Relaxed surfaces of MgTe (P63mc)

Miller indices refer to the conventional cell with roughly a = 4.5 Å, c = 7.4 Å. A slab's termination, or an adsorbate's site, needn't be the most stable one. Unless it was free, the lattice is the bulk crystal's, which may come from another functional.

A (10-10) slab (12 Mg and 12 Te atoms), relaxed in r2SCAN+rVV10 with the first 8 atoms held:
24
Lattice="4.5601 0 0 0 7.4246 0 0 0 35.3822" pbc="T T F"
Te 2.28 2.793 15.058
Mg 2.28 7.424 15.058
Mg 0 3.711 16.375
Te 0 6.505 16.375
Te 0 2.793 19.008
Mg 0 7.424 19.008
Mg 2.28 3.711 20.324
Te 2.28 6.505 20.324
Te 2.28 2.999 6.949
Mg 2.28 0.48 7.804
Mg 0 3.671 8.361
Te 0 6.531 8.505
Te 0 2.801 11.066
Mg 0 0.008 11.162
Mg 2.28 3.683 12.408
Te 2.28 6.486 12.44
Te 2.28 2.774 22.942
Mg 2.28 7.395 22.974
Mg 0 3.721 24.22
Te 0 6.513 24.317
Te 0 2.819 26.877
Mg 0 7.383 27.021
Mg 2.28 4.192 27.578
Te 2.28 6.711 28.433

A (11-20) slab (20 Mg and 20 Te atoms), relaxed in r2SCAN+rVV10 with the first 8 atoms held:
40
Lattice="7.4246 0 0 0 7.8983 0 0 0 34.8405" pbc="T T F"
Te 2.793 1.316 16.28
Mg 7.424 1.316 16.28
Mg 3.711 6.582 16.28
Te 6.505 6.582 16.28
Mg 3.711 2.633 18.56
Te 6.505 2.633 18.56
Te 2.793 5.266 18.56
Mg 7.424 5.266 18.56
Te 2.9 1.46 6.976
Te 6.613 6.438 6.976
Mg 0.355 0.877 7.702
Mg 4.067 7.022 7.702
Mg 3.699 2.627 9.342
Mg 7.411 5.271 9.342
Te 6.52 2.611 9.454
Te 2.807 5.288 9.454
Te 2.802 1.329 11.684
Te 6.515 6.57 11.684
Mg 0.001 1.316 11.757
Mg 3.713 6.583 11.757
Mg 3.701 2.623 13.987
Te 6.496 2.64 14.015
Te 2.784 5.258 14.015
Mg 7.414 5.275 13.987
Te 2.784 1.309 20.825
Te 6.496 6.59 20.825
Mg 7.414 1.326 20.854
Mg 3.701 6.572 20.854
Mg 3.713 2.633 23.084
Mg 0.001 5.265 23.084
Te 6.515 2.621 23.156
Te 2.802 5.278 23.156
Te 2.807 1.339 25.387
Te 6.52 6.56 25.387
Mg 7.411 1.322 25.498
Mg 3.699 6.577 25.498
Mg 4.067 3.072 27.139
Mg 0.355 4.826 27.139
Te 6.613 2.489 27.864
Te 2.9 5.41 27.864

A (21-30) slab (22 Mg and 22 Te atoms), relaxed in r2SCAN+rVV10 with the first 16 atoms held:
44
Lattice="7.4246 0 0 0 12.0649 0 0 0 29.744" pbc="T T F"
Mg 3.711 7.756 12.135
Te 6.505 7.756 12.135
Te 2.793 2.585 13.131
Mg 7.424 2.585 13.131
Mg 3.711 0 13.628
Te 6.505 0 13.628
Te 2.793 6.894 14.623
Mg 7.424 6.894 14.623
Mg 3.711 4.309 15.121
Te 6.505 4.309 15.121
Te 2.793 11.203 16.116
Mg 7.424 11.203 16.116
Mg 3.711 8.618 16.613
Te 6.505 8.618 16.613
Te 2.793 3.447 17.609
Mg 7.424 3.447 17.609
Te 2.929 9.584 6.981
Te 6.619 6.721 7.536
Mg 0.392 9.136 7.788
Mg 4.068 7.421 8.136
Te 2.925 1.829 8.406
Mg 3.639 11.301 9.042
Te 6.504 11.173 9.15
Mg 0.395 1.523 9.205
Mg 7.419 6.044 10.083
Te 2.813 6.01 10.16
Mg 3.688 3.347 10.566
Te 6.506 3.449 10.653
Te 2.811 10.359 11.593
Mg 0.011 10.332 11.668
Mg 3.724 0.871 18.076
Te 6.523 0.844 18.151
Te 2.794 7.754 19.091
Mg 7.4 7.856 19.178
Te 6.526 5.193 19.584
Mg 3.706 5.16 19.661
Mg 4.107 9.68 20.539
Te 2.792 0.03 20.594
Mg 7.351 11.968 20.702
Te 6.638 9.374 21.338
Mg 0.356 3.782 21.608
Mg 4.105 2.067 21.956
Te 2.907 4.482 22.208
Te 6.641 1.619 22.763
